Relaxed structures: amorphous Hf66Y21Si13 oxide

A learned potential made each cell by melting and quenching, and DFT then relaxed it at 0 K.

A cell of the glass, with its volume free (Hf23O66Si4Y8), relaxed in r2SCAN+rVV10:
101
Lattice="10.8235 0 0 0 10.8235 0 0 0 10.8235" pbc="T T T"
O 8.812 0.214 0.023
Y 4.055 5.452 0.072
O 4.068 9.262 0.126
Si 9.071 7.265 0.151
O 0.919 9.036 0.179
O 7.723 6.338 0.333
O 10.3 6.305 0.524
O 5.942 0.325 0.653
Hf 7.178 4.296 0.764
O 1.197 4.108 0.88
O 9.122 8.59 1.052
O 7.32 2.264 1.245
Hf 7.476 9.875 1.165
Hf 10.469 10.525 1.212
Y 1.425 7.121 1.34
O 2.861 2.069 1.442
O 10.723 1.629 1.681
O 5.304 4.207 1.759
O 3.4 6.256 2.002
Y 4.371 8.49 2.084
Y 4.854 1.876 2.207
O 8.249 4.549 2.416
O 2.37 8.765 2.469
O 8.739 10.663 2.522
Hf 1.278 2.897 2.571
O 5.823 6.74 2.572
O 6.39 9.255 2.766
O 0.327 10.036 3.031
Y 8.727 2.069 3.161
O 4.074 10.62 3.238
O 0.463 6.229 3.295
Hf 4.655 5.261 3.405
O 10.433 3.516 3.641
Hf 9.539 5.372 3.73
O 8.785 7.318 3.734
O 2.312 4.246 3.809
O 6.372 1.226 3.854
Hf 2.125 10.096 3.961
O 1.965 1.544 4.054
Hf 6.857 7.547 4.07
O 4.666 3.277 4.265
Y 9.56 9.474 4.463
Hf 5.551 10.267 4.614
O 9.38 0.909 4.939
O 7.789 3.338 4.936
Hf 1.692 6.091 4.913
O 3.654 6.182 4.901
O 1.889 8.191 4.864
O 6.187 5.852 5.005
O 5.096 8.327 4.973
O 7.383 9.441 5.108
Hf 6.042 2.442 5.486
Hf 2.641 2.927 5.484
O 9.644 5.463 5.771
O 0.583 10.172 5.775
O 3.31 10.235 5.868
O 5.883 0.464 6.4
O 1.976 4.608 6.4
Hf 4.91 6.803 6.445
Hf 10.551 1.08 6.476
O 9.201 8.413 6.553
O 4.24 2.374 6.667
Hf 8.419 4.082 6.716
O 0.938 6.88 6.713
O 1.549 1.85 6.761
Hf 1.778 8.814 6.8
O 6.569 3.393 7.261
O 9.481 2.644 7.446
O 3.25 7.496 7.417
O 6.502 7.641 7.444
Y 7.543 9.685 7.357
Hf 4.011 0.312 7.552
O 4.437 5.193 7.57
Hf 9.898 6.912 7.581
O 9.414 0.145 7.893
O 8.247 5.62 7.999
Hf 2.294 5.758 8.204
O 0.422 8.625 8.422
Hf 4.945 3.409 8.549
O 5.187 9.773 8.479
O 2.362 10.101 8.523
O 0.252 5.452 8.674
O 3.909 1.607 9.015
Hf 6.93 6.672 9.199
O 7.284 1.461 9.264
Hf 9.383 1.55 9.377
O 3.104 4.074 9.364
O 8.935 7.603 9.372
O 0.234 2.735 9.496
Si 1.063 9.67 9.504
O 4.97 7.211 9.679
O 6.066 4.908 9.779
Si 5.115 8.854 9.835
O 0.451 0.321 9.965
O 2.301 6.475 10.122
Y 2.168 2.134 10.21
Hf 10.607 4.468 10.34
O 6.737 8.794 10.276
O 8.772 3.643 10.379
O 5.44 2.739 10.557
Si 6.582 1.602 10.698

A cell of the glass, with its volume free (Hf23O65Si5Y6), relaxed in r2SCAN+rVV10:
99
Lattice="10.7731 0 0 0 10.7731 0 0 0 10.7731" pbc="T T T"
O 1.155 0.017 0.276
Hf 10.141 9.499 0.297
Hf 3.448 3.435 0.492
O 9.588 0.769 0.61
Hf 2.614 9.478 0.644
O 7.892 6.304 0.681
O 6.033 8.339 0.731
O 7.396 3.758 0.941
O 4.637 4.913 0.909
O 1.575 4.098 0.987
O 6.727 0.089 1.143
O 4.145 10.693 1.167
Hf 7.905 1.796 1.268
O 5.117 2.192 1.269
Hf 0.617 1.665 1.408
O 8.589 9.045 1.433
O 0.821 8.508 1.481
Si 7.002 9.308 1.592
O 9.804 2.925 1.8
Hf 8.989 4.738 1.793
O 2.702 1.987 1.915
Y 1.669 6.227 2.058
Si 4.141 1.227 2.163
O 10.377 5.929 2.617
O 2.953 8.881 2.641
O 0.664 0.433 3.003
O 7.635 1.85 3.235
O 6.645 9.159 3.193
O 2.87 5.028 3.301
O 8.128 5.077 3.563
Hf 1.063 9.112 3.567
O 4.416 0.818 3.694
O 9.855 8.345 3.976
O 5.213 6.22 4.183
Y 4.523 9.391 4.17
O 1.369 7.226 4.342
Si 3.966 5.193 4.418
Hf 9.612 6.348 4.501
O 4.853 3.803 4.615
Hf 8.18 9.214 4.665
O 9.477 10.765 4.891
Hf 6.64 4.907 4.963
O 7.67 7.229 5.032
O 2.144 9.978 5.006
Hf 8.171 1.544 5.094
O 9.851 2.6 5.322
O 0.255 5.098 5.276
O 6.799 10.739 5.305
Y 0.716 0.994 5.455
Y 4.76 1.821 5.777
O 3.325 5.63 5.918
O 6.828 2.932 6.007
O 8.454 5.087 6.096
Hf 1.471 6.408 6.276
O 4.711 9.776 6.332
Hf 10.112 4.012 6.744
O 9.859 7.059 6.735
O 2.853 1.114 6.759
O 6.036 5.647 6.776
O 8.367 9.038 6.826
O 1.278 8.26 6.855
Hf 7.712 6.921 7.094
O 3.943 3.402 7.17
O 0.733 2.527 7.279
Y 2.743 9.781 7.339
O 0.387 10.613 7.326
O 8.145 0.983 7.367
Hf 6.6 10.164 7.358
O 6.209 8.142 7.812
Hf 10.342 8.793 7.822
O 5.585 1.188 7.914
O 0.698 5.144 7.89
Hf 4.4 5.243 7.908
Hf 7.102 2.64 8.148
Hf 2.573 2.445 8.238
O 2.933 6.814 8.192
O 9.031 3.298 8.352
Y 10.033 1.265 8.735
O 7.932 5.992 8.928
O 5.808 3.973 9.058
O 9.563 10.025 9.25
O 2.886 4.271 9.364
O 5.229 6.36 9.431
O 1.406 8.718 9.379
O 6.489 10.002 9.411
O 3.912 9.9 9.473
Si 2.239 7.32 9.582
Hf 5.286 8.353 9.673
Hf 0.798 4.469 9.832
O 9.742 7.698 9.817
O 3.663 1.86 9.863
O 0.885 2.421 9.901
O 7.145 1.794 10.013
Hf 5.37 0.73 10.206
Si 8.896 6.388 10.152
O 1.376 6.306 10.462
O 9.809 5.09 10.588
Hf 6.268 5.132 10.658
O 3.396 7.722 10.69

A cell of the glass, with its volume free (Hf23O66Si4Y8), relaxed in r2SCAN+rVV10:
101
Lattice="10.7858 0 0 0 10.7858 0 0 0 10.7858" pbc="T T T"
O 1.475 4.262 0.307
O 3.435 1.232 0.419
Hf 0.922 6.333 0.387
Hf 4.155 6.808 0.377
Hf 0.534 9.636 0.424
Y 7.941 9.329 0.624
O 9.58 3.465 0.731
O 6.187 7.455 0.683
Hf 5.388 3.832 1.102
O 7.735 1.052 1.28
O 7.239 4.765 1.451
O 8.514 7.444 1.576
O 3.879 8.435 1.732
O 5.203 10.514 1.673
O 2.606 6.065 1.753
O 0.907 7.975 1.752
O 1.442 2.175 1.92
O 1.916 10.315 2.029
O 10.641 5.618 2.052
O 5.091 5.727 2.102
O 9.897 9.714 2.1
O 3.622 3.644 2.187
Hf 1.443 4.157 2.382
O 5.749 2.289 2.454
Hf 9.02 4.28 2.451
Hf 6.858 6.665 2.461
Y 3.608 1.334 2.601
Si 4.935 9.303 2.681
Si 7.166 1.544 2.796
Hf 9.975 7.647 2.976
Hf 2.183 8.567 3.245
Y 0.363 0.674 3.251
O 6.124 8.42 3.305
O 8.134 2.728 3.356
O 10.596 3.473 3.58
O 8.495 5.997 3.645
Hf 3.942 5.453 3.696
O 7.062 0.308 3.79
O 3.969 9.845 3.898
O 2.151 4.667 4.185
O 0.84 7.255 4.206
O 3.523 7.333 4.208
O 2.283 1.527 4.473
O 1.215 9.812 4.616
O 9.332 8.423 4.733
O 9.761 1.017 4.819
O 5.764 6.247 4.904
O 4.504 4.038 5.02
Y 8.29 10.239 5.382
Hf 9.843 2.925 5.481
Hf 2.635 3.294 5.645
Hf 4.777 8.322 5.577
Y 7.95 6.595 5.85
Hf 2.569 0.052 6.049
O 8.292 4.029 6.136
Hf 0.586 7.978 6.093
O 6.771 8.632 6.166
O 0.75 3.59 6.389
O 2.55 8.773 6.384
O 4.581 10.061 6.509
O 3.612 1.776 6.637
Hf 5.079 5.258 6.703
O 3.238 4.539 7.132
O 9.679 7.184 7.051
O 1.122 0.65 7.239
O 9.325 1.931 7.175
O 4.304 7.132 7.156
O 1.502 6.633 7.303
O 9.021 10.074 7.54
O 6.757 6.037 7.58
O 6.464 1.202 7.658
Hf 7.646 2.865 7.81
O 5.737 3.652 7.779
O 0.702 8.976 8.031
Y 6.164 9.792 8.104
Hf 4.556 2.062 8.335
Y 1.476 4.668 8.357
Hf 2.646 8.021 8.369
Hf 10.292 0.708 8.495
Hf 9.606 8.418 8.65
O 4.263 0.146 8.906
O 0.033 2.905 9.222
O 2.94 2.953 9.173
O 8.299 4.21 9.258
O 7.735 8.149 9.373
O 8.378 1.65 9.511
O 4.52 8.288 9.618
Y 7.049 6.092 9.695
O 10.433 5.405 9.769
O 2.499 6.475 9.803
Si 9.753 3.919 9.977
O 9.574 10.055 10.075
O 0.767 0.645 10.204
O 2.297 9.203 10.218
O 6.524 10.602 10.203
O 10.674 7.86 10.324
O 6 2.452 10.406
O 5.07 5.18 10.357
Si 7.164 1.299 10.52
Hf 1.774 2.28 10.64
Hf 4.037 10.128 10.68

A cell of the glass, with its volume free (Hf23O68Si5Y8), relaxed in r2SCAN+rVV10:
104
Lattice="11.0892 0 0 0 11.0892 0 0 0 11.0892" pbc="T T T"
O 3.563 8.408 0.004
O 6.663 2.991 0.213
Hf 2.648 4.123 0.305
O 7.808 10.028 0.384
O 0.396 8.055 0.541
Y 5.313 10.096 0.519
O 3.251 2.16 0.572
O 0.57 0.92 0.748
Hf 7.9 1.081 0.776
O 9.144 2.96 0.988
Hf 9.701 9.442 0.962
Hf 2.093 9.103 1.172
O 1.603 5.644 1.287
Hf 10.735 6.435 1.325
O 7.18 5.362 1.372
O 3.133 10.793 1.564
Hf 5.511 4.236 1.687
O 9.081 7.713 1.738
O 6.291 0.64 1.89
O 9.296 0.212 1.965
O 3.338 4.111 2.181
O 5.601 8.887 2.303
O 0.305 9.764 2.449
Hf 3.463 1.556 2.533
Si 9.192 3.33 2.573
O 9.839 4.851 2.633
O 3.023 7.964 2.646
Hf 0.056 0.767 2.651
Y 6.914 7.176 2.739
O 5.002 5.907 2.811
Hf 2.96 5.967 2.933
O 5.066 2.759 3.029
O 1.663 1.96 3.119
O 7.69 2.963 3.096
O 0.33 7.08 3.34
O 10.23 2.472 3.463
O 4.593 0.188 3.707
Hf 6.415 1.454 3.743
Hf 4.352 9.213 3.865
Hf 10.135 5.911 4.379
O 8.247 6.414 4.362
Hf 0.286 8.991 4.478
O 2.273 9.511 4.492
O 0.193 0.253 4.66
O 2.347 5.124 4.666
O 9.413 9.471 4.666
O 6.083 8.211 4.839
O 7.654 0.48 5.056
Y 0.713 2.808 5.189
O 2.721 1.878 5.463
O 3.712 7.208 5.475
O 5.602 1.928 5.648
O 10.74 4.732 5.79
O 10.516 7.395 5.756
Hf 9.563 0.032 5.943
Y 8.197 7.992 5.863
O 4.547 9.932 5.855
Si 2.997 5.83 6.007
Y 2.311 10.898 6.096
O 10.23 1.904 6.443
Hf 6.187 0.088 6.518
O 0.323 9.825 6.549
O 4.149 4.823 6.62
Hf 4.041 2.729 6.688
Hf 5.033 8.15 6.763
O 7.666 9.789 6.955
O 1.84 6.166 7.073
O 6.596 6.988 7.328
Hf 10.92 6.26 7.442
O 4.106 0.78 7.527
O 2.141 3.261 7.5
O 7.236 1.022 7.892
O 8.979 6.719 7.88
O 2.767 9.64 8.029
O 9.633 10.956 7.988
O 5.418 9.794 8.239
O 4.17 7.194 8.283
O 5.117 3.146 8.48
O 0.006 4.464 8.477
Si 4.017 10.579 8.545
Y 10.115 2.13 8.603
O 0.408 7.828 8.576
O 0.951 0.775 8.733
Si 7.582 6.994 8.665
Hf 0.225 9.904 8.669
Si 1.539 4.037 8.76
Y 4.92 5.294 8.888
O 8.289 3.473 9.143
Hf 7.998 10.36 9.234
Hf 6.678 2.257 9.336
Y 2.428 7.684 9.378
O 7.509 8.381 9.427
O 2.493 5.19 9.489
O 7.02 5.79 9.616
O 3.842 0.028 10.032
O 8.788 1.116 10.064
O 1.426 3.006 10.06
O 9.846 9.645 10.05
O 6.422 0.465 10.262
O 1.482 9.918 10.374
Hf 1.972 0.878 10.51
Hf 8.22 4.554 10.877
O 9.899 5.528 10.9
O 4.525 4.766 11.055

A cell of the glass, with its volume free (Hf23O65Si5Y6), relaxed in r2SCAN+rVV10:
99
Lattice="10.7379 0 0 0 10.7379 0 0 0 10.7379" pbc="T T T"
O 6.564 8.751 0.181
O 7.446 0.627 0.305
Si 7.195 4.7 0.319
Hf 8.483 9.528 0.266
Hf 5.606 10.635 0.528
Y 1.089 0.302 0.735
O 6.349 6.018 0.744
Hf 9.955 6.483 0.655
O 3.608 9.672 0.724
O 2.573 6.762 0.847
O 10.703 2.285 0.994
O 2.474 2.098 1.1
Si 1.168 3.397 1.198
Si 4.064 2.181 1.418
O 0.116 4.781 1.524
O 1.087 9.05 1.546
O 7.476 3.739 1.614
Hf 4.266 5.699 1.634
Y 8.657 1.783 1.715
O 8.676 7.97 1.793
O 4.638 7.648 1.925
O 9.505 10.434 1.931
O 4.559 3.603 2.09
Hf 6.581 7.756 2.123
O 4.711 0.926 2.201
O 6.425 9.875 2.244
Hf 2.729 8.189 2.418
O 0 6.963 2.587
O 1.661 3.549 2.8
Hf 10.328 8.917 2.966
O 6.003 5.808 3.171
O 2.788 6.228 3.218
O 1.482 0.748 3.317
O 6.939 1.771 3.395
Hf 6.291 3.833 3.391
Hf 0.925 5.411 3.451
O 3.873 9.425 3.636
O 9.717 1.599 3.974
Hf 5.632 10.567 3.968
O 6.688 8.537 4.154
O 1.317 8.846 4.18
Hf 0.834 2.413 4.319
O 10.325 4.146 4.473
Hf 2.534 10.472 4.727
O 9.369 8.757 4.757
O 4.183 0.963 4.865
O 5.047 3.904 4.888
O 7.7 3.864 4.981
Hf 8.141 1.879 5.075
O 7.929 6.557 5.219
Si 7.896 8.185 5.168
O 2.139 3.905 5.251
O 0.518 6.347 5.32
O 6.893 0.34 5.55
O 1.717 1.386 5.865
Hf 9.405 5.266 6.014
Y 3.839 2.672 6.095
Y 5.967 5.519 6.112
O 3.844 6.356 6.112
O 4.929 9.429 6.327
Y 0.386 8.392 6.437
Hf 1.927 5.4 6.58
O 7.617 8.839 6.622
O 2.389 9.599 6.659
O 8.666 1.987 7.004
Hf 3.951 7.954 7.245
O 0.115 4.573 7.28
O 9.486 7.081 7.268
O 10.617 10.392 7.322
O 7.937 4.889 7.444
Hf 6.287 10.345 7.442
O 5.32 3.889 7.558
O 1.879 7.136 7.677
Hf 1.739 0.621 7.802
O 5.923 7.217 7.781
O 6.148 1.499 7.948
O 3.259 1.943 8.142
Hf 7.289 3.118 8.211
O 2.825 4.647 8.23
Hf 7.924 7.681 8.307
Hf 9.445 0.727 8.56
O 0.448 1.816 8.732
O 7.893 9.851 8.77
Hf 4.27 3.417 9.217
O 4.868 10.088 9.203
Y 10.5 3.894 9.319
O 3.531 7.898 9.325
O 8.735 2.514 9.498
O 2.146 10.235 9.473
Hf 2.372 6.102 9.711
O 6.392 3.887 9.9
O 0.395 6.163 9.867
Si 3.504 9.429 9.864
O 9.034 7.802 10.008
O 10.076 10.532 10.193
O 1.683 3.995 10.489
O 4.036 5.012 10.473
O 8.684 5.141 10.54
O 4.727 1.923 10.672

A cell of the glass, with its volume free (Hf23O66Si4Y8), relaxed in r2SCAN+rVV10:
101
Lattice="10.7839 0 0 0 10.7839 0 0 0 10.7839" pbc="T T T"
O 1.89 6.406 0.043
Hf 4.974 9.744 0.069
O 6.402 0.388 0.164
Hf 8.328 0.573 0.226
O 5.3 5.109 0.539
O 4.057 1.337 0.573
O 8.512 2.638 0.561
O 6.302 8.176 0.684
Hf 1.311 4.649 0.941
Hf 7.232 4.091 1.019
O 3.081 9.884 1.082
O 3.16 4.107 1.233
Hf 2.289 7.949 1.187
Si 9.494 8.074 1.204
O 9.048 9.627 1.399
O 0.301 3.018 1.554
O 0.268 7.969 1.737
O 5.598 3.079 1.78
O 1.507 0.67 2.122
O 8.803 6.948 2.11
O 5.231 9.911 2.098
Hf 5.634 1.094 2.213
O 3.836 7.169 2.193
O 7.673 0.793 2.376
Si 2.726 10.509 2.629
Y 4.326 5.034 2.836
O 1.043 5.537 2.798
Hf 5.659 8.082 2.864
O 7.849 4.024 3.031
O 6.258 6.17 3.059
Hf 0.777 2.189 3.321
O 2.247 9.114 3.289
O 3.776 0.712 3.352
Hf 10.334 6.786 3.456
Hf 8.809 10.093 3.523
O 9.963 1.047 3.639
O 2.564 3.477 3.727
O 7.146 9.001 3.774
O 5.965 1.48 4.226
O 10.025 8.681 4.199
Y 8.115 2.131 4.355
Hf 7.262 5.252 4.589
O 4.609 8.678 4.562
O 10.763 3.653 4.668
O 3.373 6.065 4.716
O 5.373 4.35 4.869
O 9.097 6.19 4.914
Y 3.991 2.294 5.004
Hf 1.699 4.881 4.959
O 0.979 6.877 5.034
O 1.674 1.396 5.13
Hf 2.747 8.104 5.121
O 8.087 0.009 5.295
Y 5.902 10.274 5.386
O 8.047 3.744 5.896
O 6.352 6.698 5.945
O 1.459 9.356 6.119
O 3.134 3.937 6.292
Y 10.246 7.911 6.316
O 9.661 1.544 6.405
O 4.157 0.568 6.48
Hf 0.81 0.501 6.616
Hf 10.019 3.552 6.581
Hf 4.55 5.579 6.572
O 0.824 4.874 6.925
O 3.466 7.39 6.892
O 7.005 9.183 7.02
O 6.675 1.426 7.122
Si 6.934 7.566 7.225
O 10.112 9.94 7.438
Hf 8.246 0.215 7.503
O 5.807 4.483 7.601
O 8.449 7.073 7.601
O 0.551 2.514 7.85
Si 3.748 0.743 8.029
Hf 7.074 3.12 8.132
Hf 2.238 3.718 8.129
O 2.111 0.477 8.185
O 8.973 4.189 8.313
O 5.895 7.16 8.388
O 0.123 7.43 8.401
O 3.873 2.322 8.554
O 3.347 5.307 8.582
Y 2.4 7.363 8.822
O 8.476 1.651 8.978
O 4.365 10.47 9.064
Hf 9.33 6.045 9.237
Hf 10.344 9.321 9.374
O 8.393 9.974 9.388
Y 10.227 2.77 9.907
O 6.275 3.167 9.984
O 1.909 3.081 10.092
O 1.433 9.114 10.142
O 10.526 0.495 10.309
O 10.572 4.93 10.301
Hf 5.756 6.699 10.31
O 4.005 7.93 10.308
O 7.684 5.683 10.401
O 9.444 7.766 10.417
Y 1.944 0.605 10.609
Hf 4.333 3.174 10.666
